Relaxed surfaces of Ta2Ge3 (I4/mmm)

Miller indices refer to the conventional cell with roughly a = 3.4 Å, c = 14.4 Å. A slab's termination, or an adsorbate's site, needn't be the most stable one. Unless it was free, the lattice is the bulk crystal's, which may come from another functional.

A (001) slab (6 Ge and 4 Ta atoms), relaxed in r2SCAN:
10
Lattice="3.3786 0 0 0 3.3786 0 0 0 27.7054" pbc="T T F"
Ge 0 0 7.725
Ta 1.689 1.689 8.865
Ge 0 0 10.344
Ta 1.689 1.689 11.693
Ge 0 0 13.109
Ge 1.689 1.689 14.597
Ta 0 0 16.013
Ge 1.689 1.689 17.361
Ta 0 0 18.84
Ge 1.689 1.689 19.98

A (001) slab with H added as an adsorbate (24 Ge, 1 H and 16 Ta atoms), relaxed in r2SCAN with the first 28 atoms held:
41
Lattice="6.7572 0 0 0 6.7572 0 0 0 27.7054" pbc="T T F"
Ge 0 0 6.475
Ge 3.379 0 6.475
Ge 0 3.379 6.475
Ge 3.379 3.379 6.475
Ta 1.689 1.689 7.615
Ta 5.068 1.689 7.615
Ta 1.689 5.068 7.615
Ta 5.068 5.068 7.615
Ge 0 0 9.094
Ge 3.379 0 9.094
Ge 0 3.379 9.094
Ge 3.379 3.379 9.094
Ta 1.689 1.689 10.443
Ta 5.068 1.689 10.443
Ta 1.689 5.068 10.443
Ta 5.068 5.068 10.443
Ge 0 0 11.859
Ge 3.379 0 11.859
Ge 0 3.379 11.859
Ge 3.379 3.379 11.859
Ge 1.689 1.689 13.347
Ge 5.068 1.689 13.347
Ge 1.689 5.068 13.347
Ge 5.068 5.068 13.347
Ta 0 0 14.763
Ta 3.379 0 14.763
Ta 0 3.379 14.763
Ta 3.379 3.379 14.763
Ge 1.685 1.685 16.125
Ge 5.065 1.686 16.124
Ge 1.686 5.065 16.124
Ge 5.067 5.067 16.121
Ta 0.028 0.028 17.628
Ta 3.33 0.027 17.627
Ta 0.027 3.33 17.627
Ta 3.331 3.331 17.627
Ge 5.057 5.057 18.706
Ge 5.057 1.678 18.763
Ge 1.678 5.057 18.763
Ge 1.679 1.679 19.058
H 1.683 1.683 20.615

A (001) slab with H added as an adsorbate (24 Ge, 1 H and 16 Ta atoms), relaxed in r2SCAN with the first 28 atoms held:
41
Lattice="6.7572 0 0 0 6.7572 0 0 0 27.7054" pbc="T T F"
Ge 0 0 6.475
Ge 3.379 0 6.475
Ge 0 3.379 6.475
Ge 3.379 3.379 6.475
Ta 1.689 1.689 7.615
Ta 5.068 1.689 7.615
Ta 1.689 5.068 7.615
Ta 5.068 5.068 7.615
Ge 0 0 9.094
Ge 3.379 0 9.094
Ge 0 3.379 9.094
Ge 3.379 3.379 9.094
Ta 1.689 1.689 10.443
Ta 5.068 1.689 10.443
Ta 1.689 5.068 10.443
Ta 5.068 5.068 10.443
Ge 0 0 11.859
Ge 3.379 0 11.859
Ge 0 3.379 11.859
Ge 3.379 3.379 11.859
Ge 1.689 1.689 13.347
Ge 5.068 1.689 13.347
Ge 1.689 5.068 13.347
Ge 5.068 5.068 13.347
Ta 0 0 14.763
Ta 3.379 0 14.763
Ta 0 3.379 14.763
Ta 3.379 3.379 14.763
Ge 1.677 1.677 16.128
Ge 5.08 1.677 16.128
Ge 1.677 5.08 16.128
Ge 5.08 5.08 16.128
Ta 3.379 0 17.579
Ta 0 3.379 17.579
Ta 3.379 3.379 17.63
Ta 0 0 17.783
Ge 1.704 1.704 18.747
Ge 5.053 1.704 18.747
Ge 1.704 5.053 18.747
Ge 5.053 5.053 18.747
H 0 0 19.595

A (001) slab with Cl added as an adsorbate (1 Cl, 24 Ge and 16 Ta atoms), relaxed in r2SCAN with the first 28 atoms held:
41
Lattice="6.7572 0 0 0 6.7572 0 0 0 27.7054" pbc="T T F"
Ge 0 0 6.475
Ge 3.379 0 6.475
Ge 0 3.379 6.475
Ge 3.379 3.379 6.475
Ta 1.689 1.689 7.615
Ta 5.068 1.689 7.615
Ta 1.689 5.068 7.615
Ta 5.068 5.068 7.615
Ge 0 0 9.094
Ge 3.379 0 9.094
Ge 0 3.379 9.094
Ge 3.379 3.379 9.094
Ta 1.689 1.689 10.443
Ta 5.068 1.689 10.443
Ta 1.689 5.068 10.443
Ta 5.068 5.068 10.443
Ge 0 0 11.859
Ge 3.379 0 11.859
Ge 0 3.379 11.859
Ge 3.379 3.379 11.859
Ge 1.689 1.689 13.347
Ge 5.068 1.689 13.347
Ge 1.689 5.068 13.347
Ge 5.068 5.068 13.347
Ta 0 0 14.763
Ta 3.379 0 14.763
Ta 0 3.379 14.763
Ta 3.379 3.379 14.763
Ge 1.689 1.689 16.126
Ge 5.068 1.69 16.122
Ge 1.689 5.069 16.122
Ge 5.068 5.069 16.126
Ta 0.03 0.031 17.618
Ta 3.35 0.031 17.616
Ta 0.03 3.35 17.616
Ta 3.349 3.351 17.617
Ge 5.068 5.069 18.73
Ge 5.068 1.691 18.76
Ge 1.689 5.069 18.76
Ge 1.69 1.691 18.978
Cl 1.696 1.694 21.197

A (001) slab with Cl added as an adsorbate (1 Cl, 24 Ge and 16 Ta atoms), relaxed in r2SCAN with the first 28 atoms held:
41
Lattice="6.7572 0 0 0 6.7572 0 0 0 27.7054" pbc="T T F"
Ge 0 0 6.475
Ge 3.379 0 6.475
Ge 0 3.379 6.475
Ge 3.379 3.379 6.475
Ta 1.689 1.689 7.615
Ta 5.068 1.689 7.615
Ta 1.689 5.068 7.615
Ta 5.068 5.068 7.615
Ge 0 0 9.094
Ge 3.379 0 9.094
Ge 0 3.379 9.094
Ge 3.379 3.379 9.094
Ta 1.689 1.689 10.443
Ta 5.068 1.689 10.443
Ta 1.689 5.068 10.443
Ta 5.068 5.068 10.443
Ge 0 0 11.859
Ge 3.379 0 11.859
Ge 0 3.379 11.859
Ge 3.379 3.379 11.859
Ge 1.689 1.689 13.347
Ge 5.068 1.689 13.347
Ge 1.689 5.068 13.347
Ge 5.068 5.068 13.347
Ta 0 0 14.763
Ta 3.379 0 14.763
Ta 0 3.379 14.763
Ta 3.379 3.379 14.763
Ge 1.678 1.678 16.121
Ge 5.079 1.678 16.121
Ge 1.678 5.079 16.121
Ge 5.079 5.079 16.121
Ta 3.379 3.379 17.522
Ta 3.379 0 17.634
Ta 0 3.379 17.634
Ta 0 0 17.676
Ge 1.707 1.707 18.751
Ge 5.051 1.707 18.751
Ge 1.707 5.051 18.751
Ge 5.051 5.051 18.751
Cl 0 0 20.494
